Relaxed structures: P41212 Ti5Si4(001) on Fm-3m BaS(100)

1 cell of Ti5Si4(001) on 2 of BaS(100), with [010] along [001]; the film is strained by −4.3% and −4.3% in the plane and +2.3% along its normal. The learned potential PET-MAD placed the film on the substrate, for up to three pairs of terminations. DFT then relaxed up to 6 Å on each side of the interface, with the rest of the substrate held and the rest of the film rigid, and the same atoms of each slab alone.

The interface (12 Ba, 12 S, 16 Si and 20 Ti atoms), relaxed in r2SCAN+rVV10:
60
Lattice="4.517 4.517 0 -4.517 4.517 0 0 0 43.2" pbc="T T F"
S 0.002 0.002 6.657
Ba -2.255 2.259 6.651
S 0.002 4.519 6.657
Ba -2.255 6.776 6.651
Ba 0.004 0.004 9.791
S -2.257 2.264 9.783
S 2.26 2.264 9.783
Ba 0.004 4.521 9.791
S 0 0 12.999
Ba -2.259 2.259 12.999
Ba 2.259 2.259 12.999
S 0 4.517 12.999
Ba 0 0 16.193
S -2.259 2.259 16.193
S 2.259 2.259 16.193
Ba 0 4.517 16.193
Ba -2.269 6.744 19.323
Ba -2.278 2.294 19.428
S 0.019 4.504 19.381
S 4.464 4.519 19.415
S -2.244 6.591 22.408
Ba 0.15 4.498 22.573
S -2.307 2.424 22.709
Ba 4.324 4.521 22.658
Ti -2.271 6.016 24.745
Ti -2.302 2.931 25.189
Si 0.27 2.786 25.403
Si -0.319 7.336 25.638
Ti -0.085 5.025 26.257
Ti -0.111 0.565 26.358
Si -2.33 4.721 27.018
Si 2.161 5.614 26.985
Ti 2.198 2.872 27.338
Ti -0.768 2.867 27.842
Ti 0.799 7.4 28.279
Si 0.803 4.672 28.633
Si 0.823 1.06 28.74
Ti -1.421 5.149 29.408
Ti 3.074 5.18 29.361
Si -1.042 7.411 30.033
Si -1.917 2.889 30.164
Ti 0.789 2.88 30.54
Ti 0.782 5.833 30.953
Ti -3.73 4.294 31.363
Si 2.612 4.281 31.727
Si -1.049 4.271 31.872
Ti -1.437 1.983 32.5
Ti -1.412 6.535 32.458
Si 0.82 1.595 33.15
Si 0.805 7.023 33.255
Ti 0.826 4.295 33.594
Ti 3.765 4.301 34.056
Ti -2.317 4.3 34.571
Si 2.225 2.424 34.815
Si 2.213 6.161 34.875
Ti -0.039 1.993 35.583
Ti -0.061 6.598 35.644
Si -0.299 4.287 36.222
Ti 2.227 4.274 36.461
Si -4.264 4.308 36.578

The strained slab of P41212 Ti5Si4(001) alone (16 Si and 20 Ti atoms), relaxed in r2SCAN+rVV10:
36
Lattice="4.517 4.517 0 -4.517 4.517 0 0 0 25.6" pbc="T T F"
Ti -2.347 5.836 6.889
Si 0.205 2.82 7.336
Ti -2.372 2.946 7.538
Si -0.406 7.369 7.553
Ti -0.106 5.059 8.306
Ti -0.121 0.581 8.402
Si 2.15 5.556 9.114
Si -2.338 4.773 9.174
Ti 2.148 2.879 9.336
Ti -0.799 2.873 9.911
Ti 0.785 7.407 10.376
Si 0.766 4.668 10.727
Si 0.783 1.076 10.838
Ti -1.452 5.169 11.524
Ti 3.039 5.185 11.472
Si -1.056 7.426 12.137
Si -1.933 2.9 12.258
Ti 0.765 2.889 12.639
Ti 0.759 5.843 13.052
Ti -3.753 4.303 13.462
Si 2.589 4.291 13.827
Si -1.072 4.281 13.971
Ti -1.46 1.993 14.599
Ti -1.435 6.545 14.557
Si 0.797 1.604 15.249
Si 0.782 7.032 15.354
Ti 0.803 4.305 15.693
Ti 3.742 4.31 16.155
Ti -2.34 4.31 16.67
Si 2.202 2.433 16.914
Si 2.19 6.17 16.974
Ti -0.062 2.003 17.682
Ti -0.085 6.608 17.743
Si -0.322 4.296 18.321
Ti 2.204 4.284 18.56
Si -4.288 4.317 18.677

The interface (12 Ba, 12 S, 16 Si and 20 Ti atoms), relaxed in r2SCAN+rVV10:
60
Lattice="4.517 4.517 0 -4.517 4.517 0 0 0 44.8" pbc="T T F"
S 0.002 0.002 7.217
Ba -2.255 2.259 7.211
S 0.002 4.519 7.217
Ba -2.255 6.776 7.211
S -2.257 2.264 10.343
S 2.26 2.264 10.343
Ba 0.004 0.004 10.351
Ba 0.004 4.521 10.351
S 0 0 13.56
Ba -2.259 2.259 13.56
Ba 2.259 2.259 13.56
S 0 4.517 13.56
Ba 0 0 16.754
S -2.259 2.259 16.754
S 2.259 2.259 16.754
Ba 0 4.517 16.754
Ba 2.258 2.273 19.933
S 0.002 0.01 19.961
Ba -2.258 2.265 19.952
S -0.002 4.527 19.96
S 2.262 2.282 22.952
Ba -4.497 4.534 23.168
Ba -0.018 4.536 23.174
S -2.257 2.276 23.332
Si 2.245 4.113 25.849
Ti 2.267 6.713 25.772
Si -2.255 4.767 26.155
Ti 4.455 4.564 26.812
Ti 0.044 4.517 26.863
Si 0.42 6.788 27.516
Si -0.446 2.262 27.603
Ti 2.224 2.234 27.885
Ti 2.231 5.202 28.381
Ti -2.279 3.622 28.851
Si -0.481 8.154 29.164
Si 0.419 3.622 29.28
Ti 0.023 5.88 29.91
Ti -0.011 1.342 29.958
Si -2.264 5.484 30.57
Si 2.245 6.345 30.709
Ti 2.239 3.641 31.07
Ti 0.672 8.171 31.498
Ti -0.869 3.648 31.905
Si -0.879 6.34 32.28
Si -0.891 0.967 32.414
Ti -3.146 5.851 32.997
Ti 1.342 5.878 33.051
Si 0.958 3.621 33.678
Si -2.655 3.635 33.795
Ti -0.857 8.143 34.158
Ti -0.853 5.18 34.616
Ti -0.849 2.248 35.102
Si 1.782 2.213 35.343
Si 0.984 6.751 35.415
Ti 1.407 4.497 36.117
Ti -3.054 4.495 36.182
Si 3.686 4.814 36.873
Ti -0.926 6.768 36.998
Si -0.807 4.175 37.163
Ti 0.698 2.204 37.621

The strained slab of P41212 Ti5Si4(001) alone (16 Si and 20 Ti atoms), relaxed in r2SCAN+rVV10:
36
Lattice="4.517 4.517 0 -4.517 4.517 0 0 0 25.6" pbc="T T F"
Si 2.259 4.228 6.833
Ti -2.227 2.26 7.006
Si -2.238 4.785 7.21
Ti -0.043 0.054 7.8
Ti 0.063 4.528 7.856
Si 0.393 6.8 8.597
Si -0.385 2.272 8.681
Ti 2.246 2.301 8.849
Ti 2.248 5.243 9.41
Ti -2.261 3.636 9.9
Si -0.468 8.194 10.209
Si 0.443 3.66 10.325
Ti 0.015 1.376 11.022
Ti 0.037 5.913 10.971
Si -2.243 5.502 11.625
Si 2.264 6.366 11.759
Ti 2.26 3.669 12.115
Ti 0.69 8.197 12.551
Ti -0.852 3.674 12.958
Si -0.862 6.366 13.332
Si -0.874 0.992 13.467
Ti -3.129 5.877 14.05
Ti 1.359 5.903 14.104
Si 0.975 3.646 14.731
Si -2.638 3.661 14.848
Ti -0.84 8.169 15.21
Ti -0.836 5.205 15.668
Ti -0.832 2.274 16.154
Si 1.799 2.239 16.395
Si 1.001 6.777 16.468
Ti -3.037 4.521 17.234
Ti 1.425 4.522 17.169
Si 3.703 4.839 17.925
Ti -0.909 6.794 18.051
Si -0.79 4.2 18.216
Ti 0.715 2.23 18.673

The interface (12 Ba, 12 S, 16 Si and 20 Ti atoms), relaxed in r2SCAN+rVV10:
60
Lattice="4.517 4.517 0 -4.517 4.517 0 0 0 43.2" pbc="T T F"
S 0.002 0.002 6.638
Ba -2.255 2.259 6.632
S 0.002 4.519 6.638
Ba -2.255 6.776 6.632
Ba 0.004 0.004 9.772
S -2.257 2.264 9.763
S 2.26 2.264 9.763
Ba 0.004 4.521 9.772
S 0 0 12.98
Ba -2.259 2.259 12.98
Ba 2.259 2.259 12.98
S 0 4.517 12.98
Ba 0 0 16.174
S -2.259 2.259 16.174
S 2.259 2.259 16.174
Ba 0 4.517 16.174
S 0.031 4.546 19.28
Ba -2.24 2.281 19.378
S 4.479 4.487 19.422
Ba -2.277 6.733 19.373
Ba 0.137 4.467 22.361
S -2.08 2.457 22.561
S -2.383 6.623 22.646
Ba 4.404 4.42 22.677
Si 0.276 6.144 24.808
Ti -2.163 2.986 25.099
Ti -2.236 6.138 25.085
Si -4.038 4.553 25.964
Ti 2.138 4.718 26.073
Si -0.502 4.561 26.264
Ti -0.048 2.275 26.85
Ti -0.04 6.889 27.1
Si 2.201 2.743 27.567
Si 2.257 6.545 27.705
Ti -2.291 4.63 28.087
Ti 3.779 4.613 28.447
Ti 0.846 4.635 28.882
Si 0.824 1.912 29.267
Si 0.859 7.327 29.443
Ti -1.416 6.935 29.996
Ti -1.381 2.395 30.069
Si -0.995 4.655 30.676
Si 2.642 4.646 30.814
Ti -3.681 4.645 31.182
Ti 0.831 3.087 31.587
Ti 0.83 6.055 32.008
Si -1.84 6.054 32.355
Si -1.031 1.53 32.492
Ti -1.365 3.799 33.127
Ti 3.13 3.747 33.173
Si 0.88 7.874 33.831
Si 0.871 4.255 33.929
Ti 0.855 1.533 34.125
Ti -0.67 6.067 34.701
Ti 2.326 6.073 35.048
Si 2.177 3.224 35.63
Si -2.323 4.343 35.561
Ti -0.053 8.209 36.221
Ti -0.063 3.937 36.279
Si -0.088 1.555 36.597

The strained slab of P41212 Ti5Si4(001) alone (16 Si and 20 Ti atoms), relaxed in r2SCAN+rVV10:
36
Lattice="4.517 4.517 0 -4.517 4.517 0 0 0 25.6" pbc="T T F"
Si 0.267 5.89 6.761
Ti -2.255 3.051 7.539
Ti -2.202 6.139 7.514
Si -4.123 4.616 8.163
Ti 2.155 4.704 8.283
Si -0.447 4.566 8.545
Ti -0.045 2.292 9.168
Ti -0.028 6.912 9.196
Si 2.225 2.761 9.855
Si 2.237 6.525 9.942
Ti -2.286 4.64 10.321
Ti 3.776 4.624 10.703
Ti 0.829 4.634 11.134
Si 0.826 1.912 11.535
Si 0.836 7.329 11.641
Ti -1.401 2.391 12.306
Ti -1.417 6.933 12.263
Si -1.01 4.648 12.925
Si 2.628 4.638 13.063
Ti -3.696 4.637 13.431
Ti 0.817 3.08 13.836
Ti 0.815 6.048 14.257
Si -1.855 6.046 14.604
Si -1.046 1.522 14.741
Ti 3.115 3.739 15.422
Ti -1.38 3.792 15.377
Si 0.865 7.867 16.08
Si 0.857 4.247 16.178
Ti 0.841 1.525 16.374
Ti -0.685 6.06 16.95
Ti 2.312 6.065 17.297
Si -2.337 4.335 17.811
Si 2.162 3.217 17.88
Ti -0.077 3.93 18.529
Ti -0.067 8.202 18.471
Si -0.102 1.547 18.846
